Relaxed structures: AlP/AlAs on GaAs0.4P0.6(110)

Each layer is strained to the substrate's lattice, and an alloy is one quasirandom cell.

Bulk AlP, strained in its (110) plane (AlP), relaxed in r2SCAN+rVV10:
{"group": "Imm2", "cell": {"a": 3.84, "b": 3.904, "c": 5.521}, "sites": [["Al", "2a", 0, 0, 0.2512], ["P", "2b", 0, 0.5, 0.4988]]}

Bulk AlAs, strained in its (110) plane (AlAs), relaxed in r2SCAN+rVV10:
{"group": "Imm2", "cell": {"a": 3.904, "b": 4.075, "c": 5.521}, "sites": [["Al", "2a", 0, 0, 0.0036], ["As", "2b", 0, 0.5, 0.2464]]}

A superlattice of the two layers (16 Al, 8 As and 8 P atoms), relaxed in r2SCAN:
32
Lattice="3.9039 0 0 0 5.521 0 0 0 31.6583" pbc="T T T"
P 1.952 4.135 0.962
Al 0 5.486 0.98
P 0 1.371 2.884
Al 1.952 2.733 2.874
P 1.952 4.129 4.795
Al 0 5.497 4.802
P 0 1.37 6.721
Al 1.952 2.738 6.717
P 1.952 4.13 8.637
Al 0 5.498 8.642
P 0 1.369 10.564
Al 1.952 2.736 10.557
P 1.952 4.131 12.474
Al 0 5.493 12.484
P 0 1.375 14.396
Al 1.952 2.725 14.378
Al 0 0.047 16.355
As 1.952 4.134 16.375
As 0 1.376 18.406
Al 1.952 2.801 18.418
Al 0 0.038 20.448
As 1.952 4.139 20.456
As 0 1.377 22.487
Al 1.952 2.797 22.492
Al 0 0.036 24.525
As 1.952 4.138 24.53
As 0 1.378 26.561
Al 1.952 2.798 26.569
Al 0 0.041 28.599
As 1.952 4.137 28.61
As 0 1.374 30.642
Al 1.952 2.808 30.662
